Relaxed point defects in MnFeCo6 (Amm2)

Each is one defect in a periodic cell, named by the atoms that it adds and removes. Nearby atoms may have rearranged, and its site needn't be the most stable one. Unless it was free, the lattice is the bulk crystal's, which may come from another functional.

One interstitial H atom (Co36Fe6HMn6, net moment 106.4 μB), relaxed in r2SCAN with the lattice free:
49
Lattice="0 0 8.0128 -4.0049 8.5419 -4.0064 -16.0195 17.0837 -16.0257" pbc="T T T"
Co -18.032 22.77 -17.966
Co -16.049 19.908 -15.949
Fe -14.027 17.073 -13.978
Co -16.03 18.494 -13.969
Co -16.029 21.348 -13.973
Fe -18.032 22.77 -13.975
Mn -12.008 14.228 -11.973
Co -14.027 15.682 -11.954
Co -14.027 18.464 -11.951
Mn -16.034 19.925 -11.967
Co -18.032 21.387 -11.955
Co -16.01 17.09 -11.942
Co -12.044 17.09 -11.942
Co -12.024 15.65 -9.966
Co -14.027 17.074 -9.95
Co -16.029 18.504 -9.963
Co -16.031 21.334 -9.964
Co -10.022 11.361 -9.933
Fe -10.022 14.228 -9.941
Mn -8.015 11.383 -7.96
Co -10.022 12.822 -7.965
Mn -12.029 17.073 -7.96
Co -12.018 14.228 -7.931
Co -14.027 15.611 -7.949
Co -14.027 18.524 -7.946
Co -8.02 9.962 -5.956
Fe -10.022 11.375 -5.969
Co -8.018 12.792 -5.957
Co -10.022 14.228 -6.046
Co -12.026 15.665 -5.957
Co -6.017 8.553 -5.926
H -10.022 14.228 -4.338
Co -6.017 7.093 -3.958
Mn -4.011 8.531 -3.954
Co -4.021 5.686 -3.925
Co -6.017 9.993 -3.938
Co -8.001 11.367 -3.929
Co -10.022 12.655 -3.907
Fe -2.012 2.841 -1.959
Co -4.014 7.123 -1.951
Fe -6.017 8.54 -1.962
Co -8.021 12.806 -1.953
Co -8.019 9.953 -1.95
Mn -4.032 5.686 0.046
Co -2.012 4.233 0.065
Co -6.017 7.26 0.099
Co -6.017 9.932 0.067
Co -2.012 2.841 2.069
Co -4.016 7.108 2.053

One interstitial O atom (Co48Fe8Mn8O, net moment 141.4 μB), relaxed in r2SCAN with the lattice free:
65
Lattice="0 -5.7409 -8.0075 0 -5.7408 8.0076 -8.0087 5.7409 0" pbc="T T T"
Co -1.992 -4.277 -7.95
Mn -7.992 -0.01 -7.968
Co -3.985 -2.874 -7.919
Co -5.976 -2.874 -5.957
Co -7.984 -1.455 -5.977
Fe -5.996 -0.003 -5.979
Co -7.993 1.39 -5.972
O -1.992 -2.874 -4.054
Co -1.992 -7.218 -3.95
Co -5.967 -4.337 -3.953
Mn -7.972 -2.874 -3.961
Mn -3.972 -2.874 -3.981
Mn -0.012 -2.874 -3.981
Co -5.967 -1.41 -3.953
Co -6.026 1.404 -3.953
Co -1.992 -4.706 -3.903
Co -7.959 -0.06 -3.943
Co -4.034 0.053 -3.943
Fe -1.992 -8.614 -1.959
Co -3.996 -4.325 -1.963
Fe -5.98 -2.874 -1.969
Co -3.996 -1.422 -1.963
Co -7.996 1.415 -1.963
Fe -6.013 2.867 -1.969
Co -7.996 4.319 -1.963
Co -4.008 -7.198 -1.949
Co -1.992 -5.801 -1.887
Co -5.996 -5.744 -1.949
Co -7.985 -4.29 -1.949
Fe -1.992 -2.874 -1.948
Co -7.985 -1.457 -1.949
Co -5.996 -0.003 -1.949
Co -1.992 0.054 -1.887
Co -4.008 1.451 -1.949
Mn -4.001 -5.737 0.04
Co -1.992 -4.26 0.037
Co -3.999 -2.874 0.049
Co -1.992 -1.487 0.037
Mn -7.992 0.004 0.04
Mn -4.001 -0.01 0.04
Co -7.994 2.867 0.049
Co -1.992 -7.211 0.057
Co -6 -4.266 0.052
Co -8.008 -2.874 0.089
Co -6 -1.481 0.052
Co -5.993 1.475 0.052
Co -5.993 4.26 0.052
Co -1.992 -8.614 1.967
Co -4 -7.137 2.036
Fe -1.992 -5.693 2.009
Co -4.009 -4.292 2.031
Co -1.992 -2.874 2.045
Co -4.009 -1.455 2.031
Co -7.993 -1.396 2.036
Fe -1.992 -0.054 2.009
Fe -5.996 -0.003 2.028
Co -7.984 1.449 2.031
Co -4 1.39 2.036
Co -6.017 -2.873 2.051
Mn -4.021 -2.873 4.047
Co -1.992 -6.782 4.105
Co -1.992 -4.27 4.057
Co -6.026 -1.41 4.055
Co -4.034 -0.06 4.065
Co -7.959 0.054 4.065

One interstitial He atom (Co48Fe8HeMn8, net moment 140.8 μB), relaxed in r2SCAN with the lattice free:
65
Lattice="0 -5.6949 -8.035 -8.0216 -5.6949 0 -8.0216 5.6949 0" pbc="T T T"
Co -8.008 -8.542 -7.961
Co -10.02 -7.158 -7.97
Co -6.004 -7.159 -7.977
Mn -12.036 -5.703 -7.991
Mn -8.004 -5.704 -7.991
Mn -4.014 -5.686 -7.991
Co -14.026 -4.23 -7.977
Co -6.013 -4.231 -7.977
Co -1.998 -4.232 -7.97
Co -12.011 -2.847 -7.967
Co -8.028 -2.847 -7.968
Co -4.009 -2.847 -7.961
Co -6.013 -1.464 -7.977
Mn -8.004 0.009 -7.991
Co -10.02 -2.847 -6.305
Co -8.011 -7.119 -5.982
Fe -10.02 -5.691 -6.003
Fe -6.009 -5.695 -5.994
Co -12.028 -4.285 -5.983
Co -8.012 -4.285 -5.984
Co -4.006 -4.271 -5.982
Co -14.025 -2.847 -5.977
Co -6.014 -2.847 -5.977
Co -1.998 -2.847 -5.97
Co -12.028 -1.41 -5.983
Co -8.012 -1.41 -5.984
Co -4.006 -1.424 -5.982
Fe -10.02 -0.004 -6.003
Fe -6.009 0 -5.994
Co -8.011 1.424 -5.982
He -10.019 -2.847 -4.589
Co -7.992 -5.712 -3.955
Co -6.003 -4.311 -3.959
Mn -12.095 -2.847 -3.95
Mn -7.944 -2.847 -3.95
Mn -4.006 -2.847 -3.974
Co -14.037 -1.384 -3.959
Co -6.003 -1.384 -3.959
Co -1.998 -1.405 -3.965
Co -12.047 0.017 -3.955
Co -7.992 0.017 -3.955
Co -4.026 -0.017 -3.955
Co -10.02 1.405 -3.965
Co -6.015 1.384 -3.959
Mn -8.012 2.847 -3.974
Co -10.02 -4.485 -3.885
Co -10.02 -1.21 -3.885
Co -8.015 -4.269 -1.963
Fe -6.003 -2.847 -1.961
Co -12.024 -1.426 -1.963
Co -8.015 -1.426 -1.963
Co -4.009 -1.428 -1.966
Co -12.031 1.428 -1.966
Co -8.009 1.428 -1.966
Co -4.002 1.426 -1.963
Fe -10.02 2.847 -1.991
Fe -6.014 2.847 -1.961
Co -8.009 4.267 -1.966
Fe -10.02 -2.847 -1.926
Co -14.03 0 -1.948
Co -10.02 0.012 -1.931
Co -6.009 0 -1.948
Co -1.998 -0.012 -1.931
Co -1.998 -1.403 -0.018
Co -10.02 1.403 -0.018

One interstitial Be atom (BeCo48Fe8Mn8, net moment 139.8 μB), relaxed in r2SCAN with the lattice free:
65
Lattice="-0.0643 -5.6677 -8.0586 0.0643 -5.6676 8.0586 -8.0696 5.6677 -0.0641" pbc="T T T"
Mn -0.064 -5.684 -8.023
Co -2.077 -4.229 -8.028
Co -4.086 -2.834 -8.047
Co -4.06 -4.262 -6.067
Co -6.058 -2.834 -6.062
Co -8.036 -1.384 -6.057
Co -8.107 1.416 -6.086
Fe -2.05 -5.695 -6.034
Co -2.051 -2.834 -6.029
Mn -4.05 -2.834 -4.068
Mn -8.091 2.833 -4.069
Co -4.051 -5.68 -4.031
Co -2.032 -4.284 -4.017
Mn -8.043 -2.834 -4.027
Co -6.059 -1.365 -4.049
Co -8.074 0.022 -4.037
Co -4.051 0.011 -4.031
Co -6.067 1.393 -4.046
Co -2.017 -7.011 -3.934
Co -4.044 -4.307 -2.109
Fe -6.096 -2.834 -2.089
Co -4.044 -1.362 -2.109
Fe -2.023 -8.502 -1.98
Co -4.037 -7.091 -2.02
Co -2.014 -5.654 -1.977
Co -8.08 -4.266 -2.045
Fe -2.04 -2.834 -2.016
Co -8.08 -1.403 -2.045
Co -6.066 0.023 -2.034
Co -2.014 -0.015 -1.977
Co -8.077 1.433 -2.049
Co -4.037 1.422 -2.02
Co -8.077 4.234 -2.049
Co -4.309 -2.834 -0.378
Co -0.017 -8.502 0.047
Co -2.013 -7.107 0.03
Mn 0 -5.652 0.035
Mn -4.028 -5.636 -0.018
Co -6.112 -4.247 -0.035
Co -1.971 -4.234 0.006
Co -6.112 -1.421 -0.035
Co -1.971 -1.434 0.006
Mn -4.028 -0.033 -0.018
Co -6.037 1.453 -0.014
Co -8.051 2.833 0.009
Co -6.037 4.213 -0.014
Be -3.066 -2.834 1.063
Co -3.996 -7.074 1.992
Fe -6.023 -5.661 1.971
Fe -1.985 -5.641 2.025
Co -4.058 -4.314 2.045
Co -6.02 -2.834 1.976
Co -8.043 -1.417 1.973
Co -4.058 -1.355 2.045
Fe -6.023 -0.008 1.971
Co -7.972 1.383 2.002
Co -1.692 -2.834 2.374
Co -1.968 -7.053 4.042
Mn -3.962 -2.834 4.013
Co -6.002 -1.394 4.013
Co -8.01 -0.022 4.021
Co -5.995 1.364 4.009
Co -1.953 -4.325 4.124
Fe -5.985 -2.834 6.007
Co -6.002 -0.024 6.024

One interstitial C atom (CCo48Fe8Mn8, net moment 139.3 μB), relaxed in r2SCAN with the lattice free:
65
Lattice="0 -5.7376 -7.9884 0 -5.7376 7.9885 -7.9934 5.7376 0" pbc="T T T"
Co -3.997 -2.869 -7.955
Mn -7.989 0.005 -7.959
Fe -2.001 -5.691 -6.003
Co -4.012 -4.288 -5.973
Co -2.001 -2.869 -5.968
Co -4.012 -1.451 -5.973
Co -7.992 -1.398 -5.961
Fe -5.998 -0.001 -5.976
Co -6.018 -2.869 -5.95
Co -2.001 -4.288 -3.955
Mn -4.022 -2.869 -3.962
Co -2.001 -1.451 -3.955
Co -6.033 -1.412 -3.953
Co -5.963 1.411 -3.953
Mn -7.974 2.868 -3.962
Co -2.001 -6.822 -3.936
Co -4.039 -5.683 -3.944
Co -4.039 -0.055 -3.944
Co -7.957 0.054 -3.944
Co -4 -7.158 -1.975
Co -0.003 -7.158 -1.975
Co -5.998 -5.738 -1.955
Co -4.011 -4.286 -1.955
Fe -6.013 -2.869 -1.976
Fe -2.001 -2.869 -1.965
Co -4.011 -1.452 -1.955
Co -5.998 0 -1.955
Co -4 1.419 -1.975
Co -7.985 1.452 -1.955
Fe -5.983 2.868 -1.976
Co -7.985 4.285 -1.955
Co -2.001 -5.694 -1.901
Co -2.001 -0.044 -1.901
Co -2.001 -9.995 0.017
Co -0.006 -8.607 0.034
Co -2.001 -7.219 0.017
Mn -4.008 -5.743 0.029
Co -5.996 -4.26 0.043
Co -5.996 -1.479 0.043
Mn -7.989 -0.006 0.029
Mn -4.008 0.005 0.029
Co -6 1.478 0.043
Co -6 4.259 0.043
Co -2.001 -4.264 0.054
Co -3.986 -2.869 0.079
Co -0.017 -2.869 0.079
Co -2.001 -1.474 0.054
Fe -2.001 -5.785 1.985
Co -7.984 -4.288 2.016
Co -4.004 -4.341 2.028
Co -5.978 -2.869 2.039
Co -7.984 -1.451 2.016
Co -4.004 -1.398 2.028
Fe -5.998 0 2.013
Co -7.992 1.397 2.028
Co -2.001 -2.869 2.054
Mn -3.958 -2.869 4.007
C -2.001 -2.869 3.966
Mn -0.045 -2.869 4.007
Co -5.963 -1.412 4.035
Co -7.957 -0.055 4.044
Co -6.033 1.411 4.035
Co -2.001 -4.654 4.053
Co -0.003 -4.318 6.014
Fe -2.001 -2.869 5.978

One interstitial B atom (BCo48Fe8Mn8, net moment 139.5 μB), relaxed in r2SCAN with the lattice free:
65
Lattice="0.0666 -5.6622 -8.0493 -0.0666 -5.6623 8.0492 -8.0602 5.6622 0.0662" pbc="T T T"
Co -1.936 -4.222 -7.975
Co -3.931 -2.824 -7.958
Mn -7.979 -0.014 -7.968
Fe -1.973 -5.668 -5.972
Co 0.043 -4.262 -6.015
Co -3.974 -4.241 -5.97
Co -5.971 -2.824 -5.968
Co -1.96 -2.824 -5.981
Co -3.974 -1.407 -5.97
Fe -6.005 -0.012 -5.972
Co -7.998 -1.411 -5.946
Mn 0.011 -8.486 -3.987
Co -1.982 -4.27 -3.964
Mn -3.991 -2.824 -3.954
Co -1.999 -7 -3.888
Co -4.007 -5.633 -3.923
Co -6.019 -4.26 -3.939
Co -6.019 -1.388 -3.939
Co -8.024 -0.01 -3.925
Co -4.007 -0.015 -3.923
Co -6.019 1.368 -3.94
Fe -1.973 -2.824 -1.975
Co -8.025 1.379 -1.991
Fe -1.993 -8.486 -1.933
Co -4.003 -7.056 -1.933
Co -6.013 -5.632 -1.926
Co -2 -5.639 -1.929
Co -8.038 -4.232 -1.911
Co -3.999 -4.222 -1.933
Fe -6.027 -2.824 -1.941
Co -8.038 -1.416 -1.91
Co -3.999 -1.426 -1.933
Co -6.014 -0.016 -1.926
Co -2 -0.009 -1.928
Co -4.003 1.408 -1.933
Co -7.811 2.838 -0.204
Co -5.974 -7.077 0.07
Co -2.003 -7.089 0.074
Mn -4.006 -5.634 0.08
Co -6.043 -4.205 0.095
Co -2.016 -4.189 0.084
Co -8.057 -2.824 0.128
Co -4.051 -2.824 0.118
Co -2.016 -1.459 0.084
Co -6.043 -1.443 0.095
Mn -8.045 0.029 0.081
Mn -4.006 -0.014 0.08
Co -5.974 1.429 0.07
B -0.992 -2.824 1.085
Co -0.024 -7.048 2.034
Fe -2.04 -5.642 2.077
Co -4.111 -4.271 2.108
Co -6.09 -2.824 2.102
Co -4.111 -1.377 2.108
Fe -6.072 0.026 2.077
Co -8.064 1.425 2.104
Co -2.286 -2.824 2.382
Co -2.049 -7.041 4.085
Mn -8.092 -2.824 4.092
Mn -4.102 -2.824 4.13
Co -6.085 -1.354 4.11
Co -8.091 0.024 4.124
Co -2.065 -4.31 4.162
Fe -6.054 -2.824 6.074
Co -8.092 -1.364 6.058
